Relaxed structures from a DFT study of SiMeCl3 adsorbed on bare W(110)

They can include metastable forms and reference structures, such as a clean host or a free molecule. Learned potentials proposed many of the starting structures, and made any amorphous part.

A slab (CCl3H3SiW64), relaxed in r2SCAN+rVV10 with the first 32 atoms held:
72
Lattice="10.9511 0 0 -3.6504 10.3248 0 0 0 28" pbc="T T F"
W 0.913 1.291 5
W 3.65 1.291 5
W 6.388 1.291 5
W 9.126 1.291 5
W 0 3.872 5
W 2.738 3.872 5
W 5.476 3.872 5
W 8.213 3.872 5
W -0.913 6.453 5
W 1.825 6.453 5
W 4.563 6.453 5
W 7.301 6.453 5
W -1.825 9.034 5
W 0.913 9.034 5
W 3.65 9.034 5
W 6.388 9.034 5
W 0 0 7.235
W 2.738 0 7.235
W 5.476 0 7.235
W 8.213 0 7.235
W -0.913 2.581 7.235
W 1.825 2.581 7.235
W 4.563 2.581 7.235
W 7.301 2.581 7.235
W -1.825 5.162 7.235
W 0.913 5.162 7.235
W 3.65 5.162 7.235
W 6.388 5.162 7.235
W -2.738 7.744 7.235
W 0 7.744 7.235
W 2.738 7.744 7.235
W 5.476 7.744 7.235
W 0.91 1.292 9.472
W 3.65 1.29 9.474
W 6.388 1.292 9.479
W 9.122 1.296 9.483
W -0.007 3.874 9.483
W 2.738 3.872 9.47
W 5.48 3.869 9.476
W 8.22 3.867 9.49
W 7.305 6.449 9.476
W -0.914 6.452 9.479
W 1.826 6.451 9.48
W 4.562 6.454 9.474
W -1.825 9.035 9.474
W 0.913 9.034 9.483
W 3.652 9.034 9.48
W 6.388 9.034 9.47
W 2.734 0.003 11.644
W 1.842 2.586 11.624
W 4.548 2.575 11.626
W 0.933 5.173 11.624
W 3.653 5.162 11.643
W 6.368 5.177 11.612
W 2.74 7.742 11.65
W 5.476 7.741 11.643
W -2.737 7.76 11.626
W 0.005 7.754 11.639
W 1.818 10.316 11.639
W 4.559 10.302 11.624
W 7.302 10.307 11.624
W -0.898 2.571 11.668
W 7.289 2.574 11.687
W -1.822 5.176 11.687
Cl -0.573 2.343 14.517
Cl 7.08 2.621 14.475
Cl 9.017 5.359 14.477
Si 8.807 3.453 15.218
C 8.767 3.48 17.054
H 8.668 2.464 17.439
H -1.263 3.917 17.441
H 7.92 4.074 17.401

A slab (CCl3H3SiW64), relaxed in r2SCAN+rVV10 with the first 32 atoms held:
72
Lattice="10.9511 0 0 -3.6504 10.3248 0 0 0 28" pbc="T T F"
W 0.913 1.291 5
W 3.65 1.291 5
W 6.388 1.291 5
W 9.126 1.291 5
W 0 3.872 5
W 2.738 3.872 5
W 5.476 3.872 5
W 8.213 3.872 5
W -0.913 6.453 5
W 1.825 6.453 5
W 4.563 6.453 5
W 7.301 6.453 5
W -1.825 9.034 5
W 0.913 9.034 5
W 3.65 9.034 5
W 6.388 9.034 5
W 0 0 7.235
W 2.738 0 7.235
W 5.476 0 7.235
W 8.213 0 7.235
W -0.913 2.581 7.235
W 1.825 2.581 7.235
W 4.563 2.581 7.235
W 7.301 2.581 7.235
W -1.825 5.162 7.235
W 0.913 5.162 7.235
W 3.65 5.162 7.235
W 6.388 5.162 7.235
W -2.738 7.744 7.235
W 0 7.744 7.235
W 2.738 7.744 7.235
W 5.476 7.744 7.235
W 0.912 1.289 9.482
W 3.65 1.29 9.476
W 6.387 1.291 9.474
W 9.124 1.291 9.479
W 0 3.873 9.482
W 2.739 3.871 9.476
W 5.478 3.871 9.473
W 8.215 3.872 9.477
W -0.914 6.452 9.472
W 1.825 6.455 9.477
W 4.558 6.46 9.485
W 7.294 6.457 9.478
W -1.824 9.035 9.472
W 0.918 9.032 9.477
W 3.656 9.026 9.487
W 6.388 9.032 9.479
W 0.011 0.012 11.63
W 2.744 0.002 11.643
W 5.476 0.018 11.627
W 8.218 0.024 11.622
W -0.911 2.585 11.65
W 1.827 2.58 11.649
W 4.562 2.58 11.642
W 7.302 2.586 11.644
W 3.644 5.141 11.622
W 6.39 5.146 11.624
W 0.903 5.153 11.632
W 9.122 5.162 11.643
W -2.724 7.749 11.624
W -0.017 7.739 11.623
W 2.725 7.734 11.691
W 5.488 7.748 11.702
H 4.136 4.857 14.379
Cl 5.725 7.886 14.44
Cl 2.419 7.913 14.45
C 4.054 5.262 15.394
Si 4.066 7.091 15.397
H 3.129 4.896 15.843
H 4.905 4.896 15.973
Cl 4.082 7.829 17.291

A slab (CCl3H3SiW64), relaxed in r2SCAN+rVV10 with the first 32 atoms held:
72
Lattice="10.9511 0 0 -3.6504 10.3248 0 0 0 28" pbc="T T F"
W 0.913 1.291 5
W 3.65 1.291 5
W 6.388 1.291 5
W 9.126 1.291 5
W 0 3.872 5
W 2.738 3.872 5
W 5.476 3.872 5
W 8.213 3.872 5
W -0.913 6.453 5
W 1.825 6.453 5
W 4.563 6.453 5
W 7.301 6.453 5
W -1.825 9.034 5
W 0.913 9.034 5
W 3.65 9.034 5
W 6.388 9.034 5
W 0 0 7.235
W 2.738 0 7.235
W 5.476 0 7.235
W 8.213 0 7.235
W -0.913 2.581 7.235
W 1.825 2.581 7.235
W 4.563 2.581 7.235
W 7.301 2.581 7.235
W -1.825 5.162 7.235
W 0.913 5.162 7.235
W 3.65 5.162 7.235
W 6.388 5.162 7.235
W -2.738 7.744 7.235
W 0 7.744 7.235
W 2.738 7.744 7.235
W 5.476 7.744 7.235
W 0.907 1.296 9.478
W 3.651 1.289 9.477
W 6.387 1.292 9.479
W 9.128 1.291 9.479
W -0.009 3.874 9.485
W 2.739 3.87 9.473
W 5.475 3.873 9.474
W 8.223 3.869 9.487
W 7.305 6.449 9.477
W -0.914 6.452 9.477
W 1.827 6.452 9.476
W 4.563 6.454 9.476
W -1.825 9.036 9.472
W 0.912 9.033 9.482
W 3.651 9.035 9.482
W 6.388 9.033 9.472
W 2.737 0.004 11.643
W 1.842 2.584 11.624
W 4.559 2.579 11.644
W 7.28 2.569 11.622
W 0.93 5.176 11.622
W 3.651 5.164 11.642
W 6.371 5.157 11.626
W 2.739 7.742 11.648
W 5.476 7.737 11.643
W -2.74 7.761 11.622
W 0.005 7.756 11.632
W 1.822 10.322 11.65
W 4.555 10.311 11.631
W 7.3 10.31 11.624
W 10.038 2.567 11.701
W -1.82 5.178 11.691
Cl 9.99 2.298 14.443
H 1.369 4.782 14.369
Cl 8.858 5.406 14.445
Si -0.766 4.131 15.394
C 0.954 4.754 15.383
H 0.987 5.761 15.803
H 1.581 4.092 15.986
Cl 9.497 3.877 17.29

A slab (CCl3H3SiW64), relaxed in r2SCAN+rVV10 with the first 32 atoms held:
72
Lattice="10.9511 0 0 -3.6504 10.3248 0 0 0 28" pbc="T T F"
W 0.913 1.291 5
W 3.65 1.291 5
W 6.388 1.291 5
W 9.126 1.291 5
W 0 3.872 5
W 2.738 3.872 5
W 5.476 3.872 5
W 8.213 3.872 5
W -0.913 6.453 5
W 1.825 6.453 5
W 4.563 6.453 5
W 7.301 6.453 5
W -1.825 9.034 5
W 0.913 9.034 5
W 3.65 9.034 5
W 6.388 9.034 5
W 0 0 7.235
W 2.738 0 7.235
W 5.476 0 7.235
W 8.213 0 7.235
W -0.913 2.581 7.235
W 1.825 2.581 7.235
W 4.563 2.581 7.235
W 7.301 2.581 7.235
W -1.825 5.162 7.235
W 0.913 5.162 7.235
W 3.65 5.162 7.235
W 6.388 5.162 7.235
W -2.738 7.744 7.235
W 0 7.744 7.235
W 2.738 7.744 7.235
W 5.476 7.744 7.235
W -1.825 9.035 9.45
W 0.896 1.29 9.482
W 3.631 1.272 9.459
W 6.37 1.295 9.496
W 9.097 1.298 9.466
W 0.002 3.872 9.483
W 2.739 3.87 9.498
W 5.474 3.87 9.473
W 8.207 3.874 9.49
W 4.579 6.449 9.498
W -0.895 6.456 9.476
W 1.844 6.454 9.463
W 7.315 6.476 9.459
W 0.914 9.03 9.481
W 3.65 9.035 9.463
W 6.387 9.04 9.484
W 0.001 0.019 11.615
W 2.685 0.004 11.631
W 8.202 0.038 11.627
W 1.816 2.563 11.649
W -1.813 5.166 11.62
W -2.699 7.744 11.639
W -0.004 7.701 11.618
W 2.75 7.709 11.627
W 4.498 2.53 11.695
W 7.297 2.64 11.713
W 9.986 2.593 11.684
W 3.676 5.13 11.699
W 0.932 5.173 11.683
W 6.445 5.225 11.702
W 5.412 7.817 11.669
W 1.882 10.256 11.658
Si 5.473 3.87 13.477
Cl 4.173 0.71 13.569
Cl 0.553 3.473 13.581
Cl 6.779 7.027 13.576
C 5.479 3.884 15.35
H 4.703 3.223 15.739
H 6.449 3.55 15.723
H 5.295 4.896 15.717

A slab (CCl3H3SiW64), relaxed in rev-vdW-DF2 with the first 32 atoms held:
72
Lattice="10.9873 0 0 -3.6624 10.3589 0 0 0 28.0924" pbc="T T F"
W 0.916 1.295 5.016
W 3.662 1.295 5.016
W 6.409 1.295 5.016
W 9.156 1.295 5.016
W 0 3.885 5.016
W 2.747 3.885 5.016
W 5.494 3.885 5.016
W 8.24 3.885 5.016
W -0.916 6.474 5.016
W 1.831 6.474 5.016
W 4.578 6.474 5.016
W 7.325 6.474 5.016
W -1.831 9.064 5.016
W 0.916 9.064 5.016
W 3.662 9.064 5.016
W 6.409 9.064 5.016
W 0 0 7.259
W 2.747 0 7.259
W 5.494 0 7.259
W 8.24 0 7.259
W -0.916 2.59 7.259
W 1.831 2.59 7.259
W 4.578 2.59 7.259
W 7.325 2.59 7.259
W -1.831 5.179 7.259
W 0.916 5.179 7.259
W 3.662 5.179 7.259
W 6.409 5.179 7.259
W -2.747 7.77 7.259
W 0 7.77 7.259
W 2.747 7.77 7.259
W 5.494 7.77 7.259
W 0.917 1.295 9.505
W 3.662 1.295 9.499
W 6.415 1.291 9.508
W 9.155 1.293 9.509
W 0 3.884 9.509
W 2.747 3.883 9.505
W 5.493 3.884 9.499
W 8.24 3.885 9.505
W -0.916 6.475 9.505
W 1.833 6.476 9.509
W 4.571 6.477 9.505
W 7.326 6.473 9.498
W -1.831 9.065 9.499
W 0.921 9.06 9.508
W 3.664 9.063 9.51
W 6.405 9.069 9.505
W 5.475 0.013 11.646
W 5.508 7.759 11.645
W 0.015 0.004 11.663
W 8.245 0 11.731
W -0.909 2.599 11.674
W 1.834 2.588 11.676
W 4.581 2.591 11.673
W 7.327 2.608 11.661
W 0.909 5.17 11.673
W 3.664 5.164 11.663
W 6.409 5.181 11.673
W 9.152 5.182 11.677
W -0.017 7.761 11.661
W 2.748 7.765 11.731
W 8.239 7.769 11.673
W -0.916 10.356 11.673
H 6.011 7.405 14.417
Cl 8.165 0.186 14.469
Cl 2.546 7.779 14.469
C 5.669 7.645 15.44
Si 4.166 8.708 15.419
H 5.442 6.703 15.962
H 6.48 8.171 15.965
Cl 3.53 9.159 17.312

A slab (CCl3H3SiW64), relaxed in vdW-DF2 with the first 32 atoms held:
72
Lattice="11.2424 0 0 -3.7475 10.5994 0 0 0 28.7448" pbc="T T F"
W 0.937 1.325 5.133
W 3.747 1.325 5.133
W 6.558 1.325 5.133
W 9.369 1.325 5.133
W 0 3.975 5.133
W 2.811 3.975 5.133
W 5.622 3.975 5.133
W 8.431 3.975 5.133
W -0.937 6.625 5.133
W 1.873 6.625 5.133
W 4.684 6.625 5.133
W 7.495 6.625 5.133
W -1.874 9.274 5.133
W 0.937 9.274 5.133
W 3.747 9.274 5.133
W 6.558 9.274 5.133
W 0 0 7.428
W 2.811 0 7.428
W 5.622 0 7.428
W 8.431 0 7.428
W -0.937 2.65 7.428
W 1.873 2.65 7.428
W 4.684 2.65 7.428
W 7.495 2.65 7.428
W -1.874 5.299 7.428
W 0.937 5.299 7.428
W 3.747 5.299 7.428
W 6.558 5.299 7.428
W -2.811 7.95 7.428
W 0 7.95 7.428
W 2.811 7.95 7.428
W 5.622 7.95 7.428
W 0.937 1.325 9.73
W 3.746 1.326 9.728
W 6.558 1.325 9.729
W 9.367 1.323 9.733
W 0 3.975 9.732
W 2.81 3.975 9.73
W 5.621 3.975 9.728
W 8.432 3.974 9.73
W -0.937 6.625 9.73
W 1.875 6.627 9.733
W 4.683 6.624 9.728
W 7.496 6.623 9.727
W -1.874 9.275 9.728
W 0.937 9.274 9.729
W 3.747 9.275 9.733
W 6.558 9.276 9.728
W 0.004 0.001 11.946
W 5.615 0.004 11.939
W 4.685 2.651 11.949
W 7.496 2.657 11.945
W 3.748 5.295 11.946
W 6.558 5.301 11.95
W -0.006 7.947 11.945
W 5.627 7.946 11.934
W 8.43 7.949 11.95
W -0.938 10.598 11.949
W 8.433 0.002 11.96
W 1.874 2.65 11.95
W -0.934 2.653 11.951
W -1.875 5.3 11.952
W 0.935 5.297 11.951
W 2.809 7.947 11.96
H 6.011 7.673 15.175
Cl 8.321 0.159 15.556
Cl 2.624 8.002 15.556
C 5.799 7.823 16.237
Si 4.29 8.891 16.447
H 5.635 6.849 16.702
H 6.663 8.302 16.702
Cl 3.857 9.197 18.45

A slab (CCl3H3SiW64), relaxed in rev-vdW-DF2 with the first 32 atoms held:
72
Lattice="10.9873 0 0 -3.6624 10.3589 0 0 0 28.0924" pbc="T T F"
W 0.916 1.295 5.016
W 3.662 1.295 5.016
W 6.409 1.295 5.016
W 9.156 1.295 5.016
W 0 3.885 5.016
W 2.747 3.885 5.016
W 5.494 3.885 5.016
W 8.24 3.885 5.016
W -0.916 6.474 5.016
W 1.831 6.474 5.016
W 4.578 6.474 5.016
W 7.325 6.474 5.016
W -1.831 9.064 5.016
W 0.916 9.064 5.016
W 3.662 9.064 5.016
W 6.409 9.064 5.016
W 0 0 7.259
W 2.747 0 7.259
W 5.494 0 7.259
W 8.24 0 7.259
W -0.916 2.59 7.259
W 1.831 2.59 7.259
W 4.578 2.59 7.259
W 7.325 2.59 7.259
W -1.831 5.179 7.259
W 0.916 5.179 7.259
W 3.662 5.179 7.259
W 6.409 5.179 7.259
W -2.747 7.77 7.259
W 0 7.77 7.259
W 2.747 7.77 7.259
W 5.494 7.77 7.259
W 0.898 1.293 9.51
W 3.642 1.277 9.482
W 6.391 1.299 9.524
W 9.126 1.304 9.496
W 0.001 3.885 9.51
W 2.747 3.883 9.523
W 5.493 3.882 9.503
W 8.236 3.886 9.516
W -0.898 6.478 9.503
W 1.85 6.475 9.493
W 4.594 6.47 9.526
W 7.34 6.498 9.482
W -1.83 9.065 9.479
W 0.917 9.061 9.509
W 3.663 9.065 9.494
W 6.408 9.07 9.513
W 0 0.018 11.65
W 2.696 0.008 11.664
W 8.23 0.037 11.665
W 4.508 2.535 11.722
W 1.83 2.566 11.677
W 7.322 2.648 11.745
W 10.018 2.607 11.717
W -1.818 5.183 11.653
W 0.932 5.188 11.715
W 3.688 5.152 11.728
W 6.473 5.245 11.727
W -0.006 7.726 11.652
W 2.758 7.735 11.665
W -2.71 7.766 11.671
W 5.424 7.847 11.703
W 1.893 10.286 11.691
Si 5.496 3.881 13.512
Cl 4.201 0.689 13.62
Cl 0.582 3.466 13.627
Cl 6.789 7.058 13.623
C 5.494 3.924 15.396
H 5.136 2.966 15.799
H 6.51 4.113 15.771
H 4.83 4.727 15.751

A slab (CCl3H3SiW64), relaxed in vdW-DF2 with the first 32 atoms held:
72
Lattice="11.2424 0 0 -3.7475 10.5994 0 0 0 28.7448" pbc="T T F"
W 0.937 1.325 5.133
W 3.747 1.325 5.133
W 6.558 1.325 5.133
W 9.369 1.325 5.133
W 0 3.975 5.133
W 2.811 3.975 5.133
W 5.622 3.975 5.133
W 8.431 3.975 5.133
W -0.937 6.625 5.133
W 1.873 6.625 5.133
W 4.684 6.625 5.133
W 7.495 6.625 5.133
W -1.874 9.274 5.133
W 0.937 9.274 5.133
W 3.747 9.274 5.133
W 6.558 9.274 5.133
W 0 0 7.428
W 2.811 0 7.428
W 5.622 0 7.428
W 8.431 0 7.428
W -0.937 2.65 7.428
W 1.873 2.65 7.428
W 4.684 2.65 7.428
W 7.495 2.65 7.428
W -1.874 5.299 7.428
W 0.937 5.299 7.428
W 3.747 5.299 7.428
W 6.558 5.299 7.428
W -2.811 7.95 7.428
W 0 7.95 7.428
W 2.811 7.95 7.428
W 5.622 7.95 7.428
W 0.927 1.326 9.736
W 3.727 1.299 9.693
W 6.557 1.325 9.73
W 9.342 1.338 9.726
W 0.004 3.971 9.738
W 2.803 3.968 9.742
W 5.626 3.967 9.727
W 8.423 3.977 9.74
W -0.92 6.616 9.715
W 1.883 6.624 9.725
W 7.507 6.649 9.712
W -1.853 9.271 9.727
W 0.942 9.267 9.743
W 3.752 9.273 9.723
W 6.559 9.282 9.731
W 4.701 6.619 9.75
W 8.416 0.023 11.938
W 4.641 2.599 11.934
W -1.86 5.303 11.919
W -2.782 7.931 11.935
W 2.883 7.884 11.938
W 7.49 10.595 11.913
W 2.739 0.044 11.953
W 1.943 2.587 11.971
W 7.499 2.694 12.034
W 10.239 2.66 11.983
W 0.946 5.339 11.983
W 3.784 5.287 11.986
W 6.624 5.348 12.017
W 0.017 7.883 11.977
W 5.56 8.024 11.986
W 1.917 10.572 11.952
Si 5.637 3.869 13.809
Cl 0.677 3.538 13.981
Cl 6.931 7.257 14.026
Cl 0.274 9.685 13.974
C 5.608 4.022 15.709
H 5.288 5.025 16
H 4.918 3.292 16.136
H 6.607 3.843 16.113
